Relaxed structures from a DFT study of an ordered monolayer of the alcohol C12H26O (R-OH → RO* + H*, R = dodecyl, H* on a surface anion) on bare anatase TiO2(101)

They can include metastable forms, forms that only their symmetry keeps from distorting, and reference structures, such as a clean host or a free molecule. Many lattices were held, and may come from another functional. Learned potentials proposed many of the starting structures, and made any amorphous part.

A slab (24 C, 52 H, 34 O and 16 Ti atoms), relaxed in rev-vdW-DF2 with the first 12 atoms held:
126
Lattice="1.8875 5.1237 0 -7.5501 0 0 0 0 48" pbc="T T F"
O -3.777 1.525 1
O -0.002 1.525 1
O -5.664 3.627 1.66
O -1.889 3.627 1.66
Ti -3.776 3.12 1.879
Ti -0.001 3.12 1.879
Ti -3.777 0.345 2.408
Ti -0.002 0.345 2.408
O -3.777 5.083 2.402
O -0.002 5.083 2.402
O -3.776 2.171 3.378
O -0.001 2.171 3.378
O -5.661 5.037 4.477
O -1.892 5.034 4.485
Ti -3.773 1.638 5.331
Ti -0.009 1.666 5.315
O -5.665 2.074 5.391
O -1.891 2.07 5.397
O -3.776 3.567 6.001
O -0.003 3.568 5.972
Ti -5.66 3.93 6.055
Ti -1.893 3.936 6.1
O -3.779 0.631 6.893
O -0.008 0.64 6.885
O -5.692 3.557 8.029
O -1.859 3.554 8.058
Ti -0.023 0.272 8.789
Ti -3.771 0.206 8.854
O -5.672 0.635 8.918
O -1.892 0.633 8.956
O -3.776 2.127 9.487
O -0.005 2.098 9.607
Ti -5.648 2.48 9.605
Ti -1.905 2.501 9.728
O -5.667 4.314 10.384
O -1.926 4.33 10.446
O -5.515 2.147 11.598
O -2.011 2.137 11.635
Ti -5.748 4.09 12.253
O -0.05 4.364 12.419
Ti -1.913 3.893 12.467
O -3.787 4.399 12.52
O -0.022 0.784 12.901
Ti -5.635 1.117 13.132
O -3.8 0.691 13.424
Ti -1.899 1.135 13.383
O -5.821 2.959 13.938
O -1.86 2.868 14.012
H 1.048 3.273 14.572
O -1.375 0.317 15.072
H -7.249 0.496 15.163
O -6.234 0.579 15.168
H -4.299 3.665 15.612
H -2.745 4.514 15.667
C -3.806 4.597 15.94
H -2.999 0.823 16.282
C -1.963 0.436 16.362
H -0.8 3.538 16.629
H -1.387 1.184 16.949
H 0.935 3.743 16.911
C -0.052 4.212 17.088
C -3.998 4.826 17.433
H -6.895 0.116 17.612
H -5.171 0.466 17.794
H -4.584 2.792 17.849
H -2.85 3.077 18.009
C -3.839 3.525 18.22
C -0.274 4.342 18.596
H -1.26 4.8 18.8
H -0.945 2.316 18.98
H 0.476 5.046 19.009
H 0.804 2.532 19.094
C -0.163 3.011 19.344
C -4.01 3.702 19.728
H -4.983 4.19 19.933
H -4.724 1.702 20.135
H -3.237 4.398 20.109
H -2.972 1.881 20.269
C -3.931 2.384 20.499
C -0.281 3.155 20.862
H -1.238 3.654 21.111
H 0.516 3.833 21.227
H -0.996 1.15 21.256
H -6.791 1.321 21.358
C -0.194 1.825 21.612
C -4.063 2.552 22.012
H -5.018 3.061 22.245
H -4.801 0.559 22.418
H -3.264 3.228 22.377
H -3.044 0.713 22.524
C -3.992 1.228 22.773
C -0.3 1.978 23.13
H -1.248 2.492 23.382
H 0.508 2.646 23.487
H 0.844 5.11 23.541
H -6.835 0.132 23.634
C -0.229 0.651 23.889
C -4.099 1.39 24.288
H -5.045 1.909 24.537
H -3.287 2.056 24.643
H -2.965 4.528 24.699
H -1.206 4.663 24.782
C -4.032 0.064 25.045
C -0.324 0.819 25.406
H -1.261 1.353 25.655
H 0.498 1.476 25.752
H 0.783 3.972 25.842
H -5.005 4.082 25.92
C 1.614 4.624 26.177
C -4.117 0.221 26.563
H -5.049 0.757 26.826
H -3.289 0.868 26.912
H -3.022 3.377 26.976
H -1.261 3.47 27.029
C -2.181 4.013 27.314
C 1.535 4.804 27.694
H -1.271 0.243 27.945
H -7.061 0.315 28.027
H 0.701 2.845 28.174
H -5.074 2.914 28.249
C -5.995 3.482 28.46
C -2.236 4.174 28.832
H -3.157 4.693 29.144
H -1.382 4.767 29.199
H -2.211 3.2 29.347
H -6.048 3.64 29.548

A slab (24 C, 52 H, 34 O and 16 Ti atoms), relaxed in rev-vdW-DF2 with the first 12 atoms held:
126
Lattice="1.8875 5.1237 0 -7.5501 0 0 0 0 48" pbc="T T F"
O -3.777 1.525 1
O -0.002 1.525 1
O -5.664 3.627 1.66
O -1.889 3.627 1.66
Ti -3.776 3.12 1.879
Ti -0.001 3.12 1.879
Ti -3.777 0.345 2.408
Ti -0.002 0.345 2.408
O -3.777 5.083 2.402
O -0.002 5.083 2.402
O -3.776 2.171 3.378
O -0.001 2.171 3.378
O -5.664 5.035 4.483
O -1.891 5.036 4.484
Ti -3.78 1.653 5.314
Ti 0 1.653 5.336
O -5.663 2.068 5.402
O -1.891 2.076 5.39
O -3.779 3.571 5.984
O 0 3.564 5.99
Ti -5.664 3.945 6.072
Ti -1.89 3.924 6.083
O -3.757 0.642 6.889
O -0.015 0.633 6.895
O -5.662 3.559 8.049
O -1.899 3.556 8.044
Ti -3.784 0.245 8.789
Ti 0.009 0.229 8.858
O -5.662 0.646 8.91
O -1.889 0.619 8.965
O -0.002 2.12 9.527
O -3.778 2.105 9.565
Ti -5.658 2.511 9.65
Ti -1.886 2.465 9.683
O -5.608 4.313 10.442
O -1.921 4.332 10.405
O -5.749 2.096 11.596
O -1.853 2.172 11.618
Ti -1.904 4.016 12.266
O 0.015 4.429 12.406
Ti -5.661 3.933 12.454
O -3.766 4.275 12.564
O -3.788 0.795 12.945
Ti -5.705 1.17 13.217
Ti -1.935 1.053 13.28
O 0.008 0.631 13.36
O -5.79 2.853 13.962
O -1.632 2.944 13.993
H -0.782 3.173 14.428
O -2.328 0.445 15.057
O -5.081 0.501 15.203
H -4.07 0.481 15.202
H -4.719 4.314 15.637
H -3.096 3.605 15.703
C -3.687 4.499 15.971
H -0.624 0.758 16.209
C -1.691 0.479 16.323
H 0.791 3.533 16.63
H -0.943 3.843 16.805
H -2.17 1.269 16.939
C 0.057 4.253 17.041
C -3.611 4.79 17.462
H -4.516 0.122 17.693
H -6.26 0.419 17.739
H -2.978 2.807 17.999
H -4.729 3.01 17.998
C -3.783 3.513 18.279
C 0.193 4.374 18.562
H 1.157 4.852 18.821
H -0.592 5.062 18.933
H -6.639 2.378 19.014
H -0.849 2.519 18.972
C 0.071 3.039 19.303
C -3.742 3.729 19.79
H -2.832 4.304 20.054
H -4.599 4.354 20.103
H -4.62 1.804 20.237
H -2.855 1.826 20.293
C -3.754 2.412 20.564
C 0.043 3.192 20.826
H -0.845 3.787 21.116
H -0.825 1.247 21.23
H 0.92 3.784 21.153
H -6.611 1.286 21.322
C 0.028 1.86 21.58
C -3.803 2.585 22.08
H -4.719 3.14 22.359
H -2.954 3.217 22.407
H -4.598 0.613 22.477
H -2.836 0.713 22.568
C -3.766 1.254 22.83
C -0.053 2.018 23.101
H -0.98 2.562 23.364
H 0.781 2.661 23.446
H -0.839 0.041 23.512
H -6.628 0.152 23.605
C -0.011 0.69 23.86
C -3.853 1.404 24.348
H -4.787 1.939 24.611
H -3.026 2.051 24.701
H -2.749 4.55 24.735
H -0.988 4.657 24.817
C -3.806 0.069 25.088
C -0.101 0.855 25.378
H -1.034 1.393 25.634
H -6.824 1.506 25.724
H 0.995 4.011 25.813
H -4.793 4.109 25.882
C -5.718 4.657 26.145
C -3.886 0.208 26.608
H -4.814 0.747 26.88
H -3.052 0.846 26.962
H -2.806 3.367 26.999
H -1.044 3.444 27.04
C -1.957 3.99 27.34
C 1.763 4.831 27.664
H -1.039 0.273 27.924
H -6.828 0.337 27.995
H 0.924 2.872 28.141
H -4.85 2.935 28.206
C -5.768 3.505 28.424
C -1.998 4.128 28.861
H -2.91 4.653 29.189
H -1.134 4.706 29.229
H -1.979 3.146 29.359
H -5.814 3.659 29.514

A slab (24 C, 52 H, 34 O and 16 Ti atoms), relaxed in rev-vdW-DF2 with the first 12 atoms held:
126
Lattice="1.8875 5.1237 0 -7.5501 0 0 0 0 48" pbc="T T F"
O -3.777 1.525 1
O -0.002 1.525 1
O -5.664 3.627 1.66
O -1.889 3.627 1.66
Ti -3.776 3.12 1.879
Ti -0.001 3.12 1.879
Ti -3.777 0.345 2.408
Ti -0.002 0.345 2.408
O -3.777 5.083 2.402
O -0.002 5.083 2.402
O -3.776 2.171 3.378
O -0.001 2.171 3.378
O -5.666 5.033 4.48
O -1.887 5.036 4.482
Ti -3.78 1.649 5.31
Ti 0.001 1.652 5.336
O -5.663 2.067 5.397
O -1.89 2.073 5.392
O -3.779 3.571 5.975
O 0.001 3.561 5.995
Ti -5.662 3.944 6.067
Ti -1.891 3.919 6.086
O -3.767 0.64 6.888
O -0.011 0.626 6.892
O -5.644 3.552 8.049
O -1.91 3.554 8.041
Ti -3.789 0.248 8.785
Ti 0.007 0.227 8.861
O -5.663 0.641 8.923
O -1.893 0.627 8.948
O -0.001 2.121 9.5
O -3.781 2.098 9.606
Ti -5.664 2.521 9.65
Ti -1.883 2.463 9.684
O -5.654 4.312 10.442
O -1.91 4.324 10.391
O -5.805 2.11 11.614
O -1.773 2.173 11.627
Ti -1.919 4.048 12.256
Ti -5.674 3.928 12.485
O -3.8 4.334 12.455
O 0.006 4.412 12.464
O -3.796 0.791 12.927
Ti -5.699 1.165 13.203
Ti -1.919 1.081 13.276
O -0.011 0.642 13.408
O -5.652 2.827 13.991
O -1.87 2.987 13.958
H -2.463 3.308 14.667
O -4.987 0.187 15.118
O -2.397 0.646 15.11
H -3.98 0.383 15.175
H -0.524 0.887 15.926
H 0.767 4.33 15.852
C -1.417 0.252 16.069
H -4.583 4.66 16.372
C -5.503 0.056 16.454
H -6.456 1.981 16.746
H -4.706 1.978 16.955
H -2.932 4.517 17.019
C -5.62 1.394 17.168
C -1.867 0.36 17.523
H -2.821 2.314 17.72
H -0.94 4.951 17.66
H -1.056 2.347 17.812
C -1.948 1.768 18.123
H 0.763 4.91 18.11
C -5.772 1.213 18.676
H -6.656 0.584 18.898
H -4.898 0.652 19.059
H 0.719 3.036 19.142
H -5.073 3.212 19.089
C -5.886 2.537 19.424
C -2.017 1.719 19.654
H -2.875 1.089 19.961
H -1.117 1.193 20.028
H -1.305 3.737 20.009
H -3.065 3.575 20.068
C -2.122 3.075 20.358
C -5.822 2.394 20.942
H -4.873 1.9 21.224
H -6.63 1.718 21.284
H -5.137 4.41 21.306
H 0.658 4.219 21.4
C -5.935 3.732 21.669
C -2.055 2.953 21.884
H -2.864 2.281 22.233
H -1.109 2.452 22.166
H -1.354 4.966 22.273
H -3.11 4.784 22.364
C -2.156 4.287 22.626
C -5.838 3.604 23.187
H 0.91 2.932 23.549
H -4.885 3.107 23.453
H -1.217 0.322 23.647
H -7.01 0.487 23.56
C 1.619 4.943 23.918
C -2.06 4.143 24.147
H -1.111 3.637 24.408
H -3.223 1.02 24.547
H -2.866 3.472 24.503
H -4.981 0.86 24.634
C -4.034 0.35 24.897
C 1.709 4.802 25.436
H -4.9 4.281 25.698
H 0.583 1.663 25.838
H 0.893 4.143 25.79
H -1.177 1.539 25.916
C -0.243 1.01 26.184
C -3.944 0.206 26.418
H -1.114 4.812 26.684
H -3.19 2.191 26.816
H -2.872 4.67 26.773
H -4.948 2.064 26.875
C -4.016 1.541 27.16
C -0.164 0.852 27.703
H -1.003 0.218 28.044
H -6.794 0.296 27.961
H -1.109 2.749 28.228
H 0.667 2.819 28.155
C -0.187 2.186 28.45
C -3.954 1.394 28.68
H -3.02 0.902 28.996
H -4.792 0.782 29.054
H -4.004 2.371 29.185
H -0.136 2.044 29.54

A slab (24 C, 52 H, 50 O and 24 Ti atoms), relaxed in rev-vdW-DF2 with the first 18 atoms held:
150
Lattice="-9.4376 5.1237 0 -1.8875 -5.1237 0 0 0 48" pbc="T T F"
O -1.889 -3.598 1
O -7.552 1.525 1
O -3.777 1.525 1
O -7.552 -1.496 1.66
O -3.777 -1.496 1.66
O -9.44 3.627 1.66
Ti -5.664 -2.004 1.878
Ti -1.889 -2.004 1.878
Ti -7.551 3.12 1.878
Ti -1.89 -4.779 2.408
O -9.439 -0.04 2.402
O -5.664 -0.04 2.402
O -1.889 -0.04 2.402
Ti -7.552 0.345 2.408
Ti -3.777 0.345 2.408
O -5.664 -2.953 3.378
O -1.889 -2.953 3.378
O -7.552 2.171 3.378
O -7.551 -0.094 4.478
O -3.777 -0.092 4.475
O -9.436 5.034 4.468
Ti -1.886 -3.464 5.337
Ti -7.549 1.646 5.338
Ti -3.779 1.653 5.33
O -3.778 -3.058 5.392
O -9.437 2.067 5.391
O -5.664 2.062 5.398
O -5.665 -1.563 5.976
O -1.889 -1.561 5.978
O -7.549 3.562 5.983
Ti -9.436 3.948 6.032
Ti -7.553 -1.183 6.06
Ti -3.78 -1.188 6.05
O -1.892 -4.503 6.882
O -7.547 0.613 6.892
O -3.778 0.617 6.89
O -7.537 -1.605 8.039
O -3.789 -1.605 8.024
O -9.437 3.535 8.007
Ti -3.782 0.201 8.832
Ti -1.884 -4.919 8.857
Ti -7.548 0.178 8.864
O -9.435 0.588 8.913
O -5.663 0.581 8.941
O -1.892 0.587 8.924
O -1.886 -3.043 9.502
O -7.551 2.078 9.507
O -5.666 -3.057 9.56
Ti -3.778 -2.663 9.605
Ti -9.429 2.487 9.555
Ti -5.67 2.47 9.637
O -7.569 -0.872 10.44
O -3.772 -0.872 10.408
O -9.431 4.255 10.416
O -9.442 2.023 11.51
O -3.721 -3.089 11.578
O -5.721 2.011 11.587
Ti -3.766 -1.209 12.36
O -5.675 -0.877 12.425
O -1.88 -0.835 12.45
Ti -7.552 -1.288 12.47
O -9.449 -0.879 12.475
Ti -9.46 3.876 12.459
Ti -9.437 1.082 13.022
O -3.77 0.625 13.138
Ti -3.773 -3.977 13.196
Ti -5.683 1.065 13.184
O -1.876 -4.544 13.297
O -7.584 0.564 13.295
O -9.469 2.697 13.915
O -3.787 -2.287 13.963
O -5.646 2.719 13.977
H -5.151 -0.993 14.861
H -2.631 -0.673 15.003
O -5.502 -0.093 15.081
O -2.111 0.145 15.188
H -1.719 -3.587 15.672
H -0.378 -0.919 15.678
H -7.256 -0.892 15.888
C -1.056 -0.181 16.139
C -6.447 -0.199 16.177
H -6.865 0.815 16.298
C -2.184 -4.059 16.554
H -2.884 -3.316 16.983
H -1.54 -0.645 17.018
H -4.032 0.649 17.055
H -5.223 -1.627 17.214
H -9.904 -0.108 17.154
H -9.116 2.257 17.176
C -5.713 -0.655 17.428
C -10.55 0.684 17.582
C -4.682 0.368 17.905
C -9.668 1.845 18.043
H -6.455 -0.858 18.223
H -5.209 1.295 18.207
H -10.305 2.668 18.424
H -11.038 0.228 18.466
H -4.111 -3.838 18.689
H -3.264 -1.034 18.749
H -7.148 2.899 18.74
H -8.084 0.566 18.772
C -3.817 -0.125 19.063
C -8.684 1.422 19.135
C -2.829 0.935 19.547
C -7.743 2.533 19.601
H -4.46 -0.444 19.907
H -3.39 1.824 19.897
H -8.338 3.403 19.947
H -9.252 1.039 20.006
H -2.237 -3.201 20.282
H -1.316 -0.42 20.299
H -7.108 -1.608 20.353
H -6.219 1.207 20.385
C -1.896 0.455 20.657
C -6.804 2.085 20.722
C -2.824 -3.582 21.141
C -7.735 -1.947 21.202
H -3.41 -2.717 21.51
H -8.317 -1.058 21.517
H -2.497 0.086 21.511
H -7.409 1.728 21.579
H -10.705 0.22 21.862
H -9.806 2.591 21.881
H -5.219 -0.999 21.991
H -4.371 1.832 22.041
C -1.869 -4.051 22.238
C -6.834 -2.397 22.352
C -10.374 2.176 22.737
C -5.867 -1.315 22.833
H -2.454 -4.451 23.09
H -1.542 -2.11 23.131
H -6.44 -0.412 23.125
H -5.576 2.398 23.2
H -8.779 0.878 23.42
H -7.918 3.25 23.467
H -3.336 -0.383 23.631
H -4.434 -2.67 23.721
C -9.396 1.711 23.816
C -4.99 -1.757 24.006
C -8.477 2.824 24.321
C -4.009 -0.674 24.456
H -9.962 1.287 24.668
H -9.094 3.651 24.719
H -4.541 0.236 24.779
H -5.638 -2.048 24.853
H -6.871 1.522 25.02
H -3.382 -1.013 25.296
C -7.499 2.348 25.395
H -6.827 3.157 25.723
H -8.036 1.976 26.282

A slab (24 C, 52 H, 50 O and 24 Ti atoms), relaxed in rev-vdW-DF2 with the first 18 atoms held:
150
Lattice="-9.4376 5.1237 0 -1.8875 -5.1237 0 0 0 48" pbc="T T F"
O -1.889 -3.598 1
O -7.552 1.525 1
O -3.777 1.525 1
O -7.552 -1.496 1.66
O -3.777 -1.496 1.66
O -9.44 3.627 1.66
Ti -5.664 -2.004 1.878
Ti -1.889 -2.004 1.878
Ti -7.551 3.12 1.878
Ti -1.89 -4.779 2.408
O -9.439 -0.04 2.402
O -5.664 -0.04 2.402
O -1.889 -0.04 2.402
Ti -7.552 0.345 2.408
Ti -3.777 0.345 2.408
O -5.664 -2.953 3.378
O -1.889 -2.953 3.378
O -7.552 2.171 3.378
O -7.55 -0.088 4.469
O -3.778 -0.095 4.483
O -9.442 5.03 4.485
Ti -1.891 -3.487 5.311
Ti -3.776 1.637 5.318
Ti -7.549 1.663 5.336
O -3.776 -3.063 5.397
O -9.443 2.065 5.398
O -5.66 2.066 5.39
O -5.663 -1.561 5.983
O -1.89 -1.562 5.982
Ti -7.545 -1.178 6.034
O -7.552 3.56 5.979
Ti -3.777 -1.207 6.092
Ti -9.449 3.911 6.1
O -1.888 -4.491 6.896
O -7.558 0.628 6.883
O -3.763 0.623 6.891
O -7.558 -1.572 8.007
O -3.767 -1.586 8.058
O -9.452 3.546 8.054
Ti -1.889 -4.904 8.79
Ti -3.773 0.202 8.805
Ti -7.547 0.235 8.853
O -5.656 0.611 8.908
O -9.444 0.616 8.957
O -1.885 0.614 8.958
O -5.663 -3.018 9.505
O -7.551 2.097 9.515
O -1.891 -3.031 9.593
Ti -5.649 2.507 9.555
Ti -3.784 -2.68 9.727
Ti -9.445 2.441 9.738
O -7.535 -0.838 10.411
O -3.765 -0.81 10.437
O -9.435 4.316 10.42
O -5.673 2.07 11.507
O -3.867 -3.001 11.654
O -9.381 2.152 11.657
Ti -3.782 -1.197 12.31
Ti -9.411 3.992 12.277
Ti -7.54 -1.206 12.444
O -1.89 -0.779 12.442
O -5.656 -0.85 12.461
O -9.42 -0.758 12.457
Ti -5.661 1.138 13.027
O -1.879 -4.437 13.149
O -3.82 0.638 13.246
O -7.503 0.609 13.272
Ti -9.446 1.007 13.421
Ti -1.903 0.955 13.393
O -5.678 2.757 13.908
O -3.651 -2.251 14.043
O -9.439 2.926 13.998
H -2.936 -2 14.661
H -9.218 3.309 14.868
O -1.92 0.332 15.109
O -9.414 0.461 15.158
H -7.17 1.9 15.725
H -7.736 -0.558 15.763
H -3.636 -0.264 16.084
C -8.442 0.201 16.156
C -2.729 0.353 16.265
H -3.073 1.392 16.455
C -7.674 1.446 16.596
H -2.059 -4.126 16.982
H -8.963 -0.247 17.025
H -8.383 2.2 16.992
H -1.507 -1.157 17.191
H -5.989 0.277 17.281
H -5.208 2.649 17.261
C -1.929 -0.167 17.455
C -6.644 1.083 17.67
C -2.703 -4.326 17.86
H -3.162 -3.356 18.141
C -5.769 2.25 18.128
H -2.614 -0.336 18.306
H -7.163 0.649 18.547
H -6.412 3.08 18.486
H -9.674 1.696 18.655
H -8.85 4.505 18.71
H -5.155 -1.804 18.803
H -4.203 0.979 18.898
C -1.844 -4.827 19.019
C -4.797 1.848 19.237
C -10.289 1.35 19.508
C -5.735 -2.161 19.678
H -1.412 -2.882 19.852
H -0.607 -0.012 19.861
H -6.323 -1.289 20.025
H -5.371 1.49 20.113
H -8.78 -0.002 20.276
H -7.832 2.35 20.281
H -4.182 -3.467 20.435
H -3.216 -1.146 20.399
C -9.37 0.868 20.628
C -4.775 -2.6 20.785
C -8.425 1.96 21.131
C -3.827 -1.496 21.255
H -9.982 0.492 21.472
H -9.023 2.818 21.497
H -5.363 -2.968 21.649
H -4.418 -0.616 21.581
H -6.868 0.646 21.862
H -5.993 3.03 21.894
H -1.313 -0.514 22.019
H -2.321 -2.82 22.071
C -7.478 1.493 22.236
C -2.905 -1.936 22.393
C -6.557 2.601 22.745
C -1.949 -0.841 22.867
H -8.068 1.086 23.081
H -7.17 3.43 23.148
H -3.52 -2.276 23.247
H -2.532 0.053 23.165
H -4.958 1.303 23.415
H -5.985 -1.449 23.466
H -10.754 0.131 23.654
H -9.925 2.947 23.737
C -5.573 2.133 23.818
C -1.056 -1.274 24.03
C -6.539 -1.879 24.322
C -0.089 -0.179 24.481
H -7.154 -1.053 24.727
H -6.134 1.705 24.672
H -2.521 -4.405 24.819
H -1.694 -1.582 24.88
H -4.927 -3.181 25.005
H -8.886 4.607 25.311
C -5.555 -2.358 25.388
H -4.883 -1.549 25.717
H -6.086 -2.737 26.277

A slab (24 C, 52 H, 50 O and 24 Ti atoms), relaxed in rev-vdW-DF2 with the first 18 atoms held:
150
Lattice="-5.6626 -5.1237 0 5.6626 -5.1237 0 0 0 48" pbc="T T F"
O -0.002 -8.722 1
O -1.889 -3.598 1
O 1.886 -3.598 1
O -1.889 -6.62 1.66
O 1.886 -6.62 1.66
O -0.002 -1.496 1.66
Ti -0.001 -7.128 1.878
Ti -1.889 -2.004 1.878
Ti 1.886 -2.004 1.878
Ti -0.002 -9.903 2.408
O -3.777 -5.164 2.402
O -0.002 -5.164 2.402
O 3.773 -5.164 2.402
Ti -1.89 -4.779 2.408
Ti 1.885 -4.779 2.408
O -0.001 -8.077 3.378
O -1.889 -2.953 3.378
O 1.886 -2.953 3.378
O -1.893 -5.213 4.487
O 1.885 -5.206 4.472
O 0 -0.089 4.485
Ti 0.002 -8.6 5.315
Ti -1.893 -3.482 5.315
Ti 1.886 -3.451 5.335
O -1.886 -8.172 5.395
O 1.886 -8.177 5.394
O -0.006 -3.049 5.392
O -3.778 -6.681 5.991
O 0 -6.678 5.983
O 3.771 -6.677 5.98
Ti 1.886 -6.293 6.038
Ti -1.882 -6.325 6.102
Ti -0.013 -1.199 6.09
O -0.013 -9.613 6.891
O -1.875 -4.485 6.894
O 1.886 -4.482 6.887
O 1.888 -6.677 8.011
O -1.9 -6.692 8.058
O -0.003 -1.572 8.059
Ti 0.002 -10.025 8.797
Ti -1.893 -4.908 8.801
Ti 1.885 -4.863 8.853
O -3.775 -4.495 8.914
O -0.008 -4.489 8.95
O 3.778 -4.499 8.958
O -0.004 -8.131 9.521
O -1.89 -3.007 9.54
Ti 1.885 -7.722 9.553
O 1.884 -3.016 9.558
Ti -1.875 -7.797 9.745
Ti -0.02 -2.665 9.725
O -1.865 -5.924 10.434
O 1.88 -5.935 10.412
O 0.007 -0.795 10.431
O 1.865 -8.123 11.498
O -1.911 -8.115 11.654
O 0.003 -2.984 11.669
Ti -1.895 -6.282 12.306
Ti 0.018 -1.169 12.299
Ti 1.887 -6.275 12.427
O -3.765 -5.964 12.47
O 0.007 -5.872 12.492
O 3.782 -5.875 12.458
Ti -3.763 -3.941 13.008
O -1.934 -4.444 13.135
O 0.059 -9.601 13.208
O 1.887 -4.458 13.292
Ti 0 -4.112 13.425
Ti 3.836 -4.141 13.418
O 1.895 -7.454 13.893
O -1.754 -7.345 14.019
O -0.06 -2.191 14.03
H -1.149 -7.041 14.723
H -0.506 -1.802 14.807
O 3.89 -4.672 15.169
O -0.313 -4.584 15.183
H -1.958 -3.351 15.546
H -2.745 -5.729 15.55
C -1.361 -4.142 16.043
H 2.284 -3.659 16.002
H 1.924 -6.14 16.122
C 3.092 -4.354 16.301
C -2.281 -5.29 16.451
H -1.667 -6.088 16.912
C 2.482 -5.609 16.913
H -4.042 -4.119 16.947
H -0.904 -3.693 16.947
H 3.732 -3.831 17.043
H 0.974 -1.423 17.041
H 3.29 -6.284 17.256
C -3.38 -4.865 17.428
H 0.818 -4.508 17.718
H 0.302 -7.002 17.775
C -4.206 -6.06 17.912
C 1.546 -5.261 18.069
H -3.522 -6.818 18.341
H -2.928 -4.357 18.303
H 5.321 -5.004 18.509
C 0.787 -6.469 18.618
H -0.818 -2.351 18.698
H 2.113 -4.776 18.888
C 0.397 -0.576 18.953
H 1.5 -7.192 19.059
H -0.982 -5.37 19.209
H -1.518 -7.838 19.356
C -0.324 -1.799 19.522
C -0.271 -6.094 19.655
H -4.786 -5.143 19.783
H 0.423 -2.499 19.948
C -1.043 -7.295 20.198
H 3.55 -5.885 20.161
H -2.548 -3.251 20.326
H 0.212 -5.556 20.495
C -1.365 -1.458 20.587
H -0.331 -8.013 20.652
H -2.839 -6.226 20.768
H 2.325 -3.562 20.978
C -2.109 -6.921 21.227
C -2.08 -2.684 21.155
H -0.876 -0.903 21.413
H -1.337 -3.37 21.606
H 1.777 -6.766 21.735
C 2.818 -3.007 21.802
H -4.352 -4.114 21.923
H -1.634 -6.355 22.052
C 2.513 -7.457 22.19
H 3.555 -3.71 22.238
H 1.036 -1.948 22.424
H 0.587 -4.436 22.613
C -3.881 -3.552 22.754
C 1.777 -2.645 22.861
H 2.978 -6.892 23.022
H -3.148 -4.246 23.208
H -0.017 -7.624 23.33
C 1.052 -3.861 23.439
H 5.157 -4.986 23.55
H 2.269 -2.087 23.682
C 0.715 -8.315 23.789
H 1.791 -4.544 23.9
H -0.758 -2.822 23.999
H -1.212 -5.316 24.229
C -0.011 -9.537 24.352
C -0.022 -3.502 24.467
H 1.188 -7.75 24.613
H -4.968 -5.096 24.855
C -0.739 -4.727 25.034
H -0.783 -9.251 25.084
H 0.441 -2.927 25.291
H -0.034 -5.394 25.556
H -1.528 -4.443 25.748

A slab (12 C, 26 H, 33 O and 16 Ti atoms), relaxed in rev-vdW-DF2 with the first 12 atoms held:
87
Lattice="1.8875 5.1237 0 -7.5501 0 0 0 0 48" pbc="T T F"
O -3.777 1.525 1
O -0.002 1.525 1
O -5.664 3.627 1.66
O -1.889 3.627 1.66
Ti -3.776 3.12 1.878
Ti -0.001 3.12 1.878
Ti -3.777 0.345 2.408
Ti -0.002 0.345 2.408
O -3.777 5.083 2.402
O -0.002 5.083 2.402
O -3.776 2.171 3.378
O -0.001 2.171 3.378
O -5.664 5.036 4.471
O -1.892 5.033 4.48
Ti -3.778 1.649 5.336
Ti -0.005 1.662 5.338
O -5.664 2.067 5.393
O -1.892 2.069 5.392
O -3.778 3.567 5.982
O -0.004 3.565 5.976
Ti -5.664 3.949 6.033
Ti -1.893 3.941 6.06
O -3.77 0.616 6.894
O -0.012 0.623 6.887
O -5.671 3.535 8.008
O -1.888 3.521 8.039
Ti -3.776 0.184 8.855
Ti -0.007 0.208 8.858
O -5.664 0.594 8.909
O -1.893 0.581 8.948
O -3.776 2.079 9.518
O -0.007 2.08 9.524
Ti -5.66 2.484 9.552
Ti -1.897 2.471 9.637
O -5.65 4.253 10.418
O -1.902 4.252 10.437
O -5.666 2.016 11.501
O -1.901 2.015 11.607
Ti -5.679 3.873 12.445
Ti -1.876 3.859 12.448
O -0.001 4.284 12.447
O -3.774 4.236 12.484
Ti -5.657 1.08 13.015
Ti -1.888 1.099 13.227
O -3.794 0.591 13.266
O 0.014 0.565 13.271
O -5.694 2.694 13.899
O -1.804 2.78 13.985
H -0.752 4.47 15.111
O -2.064 0.136 15.241
H 0.192 1.478 15.51
H -6.033 4.102 15.631
C 0.928 4.89 16.127
C -0.093 0.968 16.445
H -5.023 2.049 16.496
H -3.997 4.837 16.612
H -0.658 1.701 17.046
H 0.483 4.473 17.049
C -6.384 0.515 17.193
C -5.378 1.635 17.459
H -2.736 2.617 17.601
H -3.688 0.32 17.765
H -5.882 2.466 17.989
H -6.675 0.048 18.155
C -4.183 1.163 18.286
C -3.155 2.261 18.564
H -0.561 3.24 18.793
H -3.663 3.134 19.014
H -1.533 0.912 19.056
H -4.548 0.754 19.249
C -2.025 1.806 19.488
C -0.973 2.882 19.757
H -5.918 3.838 19.951
H -6.899 1.517 20.176
H -1.455 3.763 20.222
H -2.456 1.47 20.452
C 0.173 2.398 20.646
C 1.234 3.465 20.916
H -3.678 4.412 21.081
H -4.692 2.088 21.283
H 0.764 4.34 21.405
H -0.24 2.04 21.609
C -5.155 2.963 21.775
C -4.093 4.032 22.03
H -3.254 3.64 22.628
H -4.517 4.894 22.57
H -5.55 2.594 22.74
